Relaxed structures: Fm-3m RbH(100) on Pm-3m BaSnO3(100)

1 cell of RbH(100) on 1 of BaSnO3(100), with [01-1] along [010]; the film is strained by −2.2% and −2.2% in the plane and +0.5% along its normal. The learned potential PET-MAD placed the film on the substrate, for up to three pairs of terminations. DFT then relaxed up to 6 Å on each side of the interface, with the rest of the substrate held and the rest of the film rigid, and the same atoms of each slab alone.

The interface (5 Ba, 7 H, 15 O, 7 Rb and 5 Sn atoms), relaxed in r2SCAN+rVV10:
39
Lattice="4.1233 0 0 0 4.1233 0 0 0 51.84" pbc="T T F"
O 2.059 2.06 6.726
Ba 0.001 4.122 6.85
O 0 2.06 8.787
Sn 2.061 2.059 8.765
O 2.062 4.122 8.787
O 2.061 2.062 10.836
Ba 4.121 4.12 10.865
O 2.062 0 12.899
O 0 2.062 12.899
Sn 2.062 2.062 12.899
Ba 0 0 14.961
O 2.062 2.062 14.961
O 2.062 0 17.023
O 0 2.062 17.023
Sn 2.062 2.062 17.023
Ba 0 0 19.084
O 2.062 2.062 19.084
O 2.062 0 21.142
O 0 2.062 21.142
Sn 2.062 2.062 21.141
Ba 0 0.001 23.205
O 2.062 2.062 23.2
Sn 2.062 2.062 25.248
O 2.062 0.001 25.252
O 0 2.062 25.252
Rb 0 0.001 27.196
H 2.062 2.063 27.159
H 4.119 0.007 30.233
Rb 2.057 2.068 30.181
Rb 4.121 0.013 33.176
H 2.059 2.075 33.176
H 4.121 0.013 36.171
Rb 2.059 2.075 36.171
Rb 4.121 0.013 39.167
H 2.059 2.075 39.167
H 4.12 0.016 42.175
Rb 2.069 2.083 42.161
H 2.054 2.071 45.075
Rb 4.12 0.012 45.156

The strained slab of Fm-3m RbH(100) alone (7 H and 7 Rb atoms), relaxed in r2SCAN+rVV10:
14
Lattice="4.1233 0 0 0 4.1233 0 0 0 32" pbc="T T F"
Rb 4.117 0.029 7.013
H 2.059 2.082 7.101
H 4.113 0.036 9.999
Rb 2.063 2.102 10.019
Rb 0.001 0.021 13.006
H 2.063 2.082 13.006
H 0.001 0.021 16.001
Rb 2.063 2.082 16.001
Rb 0.001 0.021 18.997
H 2.063 2.082 18.997
H 0 0.024 22.005
Rb 2.073 2.091 21.991
H 2.058 2.079 24.905
Rb 0 0.019 24.986

The interface (5 Ba, 7 H, 15 O, 7 Rb and 5 Sn atoms), relaxed in r2SCAN+rVV10:
39
Lattice="4.1233 0 0 0 4.1233 0 0 0 53.76" pbc="T T F"
Sn 2.06 2.06 7.296
O 4.122 2.059 7.278
O 2.064 4.122 7.278
O 2.062 2.061 9.323
Ba 4.122 4.12 9.269
O 0.001 2.061 11.379
Sn 2.062 2.06 11.385
O 2.064 4.122 11.379
Ba 0 0 13.439
O 2.062 2.062 13.439
O 2.062 0 15.501
O 0 2.062 15.501
Sn 2.062 2.062 15.501
Ba 0 0 17.562
O 2.062 2.062 17.562
O 2.062 0 19.624
O 0 2.062 19.624
Sn 2.062 2.062 19.624
O 2.062 2.062 21.682
Ba 0 4.123 21.663
O 0.001 2.062 23.728
O 2.062 4.122 23.728
Sn 2.062 2.061 23.756
Ba 0.001 4.122 25.661
O 2.062 2.061 25.802
H 0.001 4.115 28.518
Rb 2.062 2.054 28.56
Rb 0.014 4.111 31.536
H 2.076 2.048 31.555
Rb 2.09 2.031 34.519
H 0.028 4.093 34.519
H 2.09 2.031 37.514
Rb 0.028 4.093 37.514
Rb 2.09 2.031 40.51
H 0.028 4.093 40.51
H 2.089 2.034 43.518
Rb 0.038 4.101 43.504
H 0.023 4.09 46.418
Rb 2.089 2.03 46.499
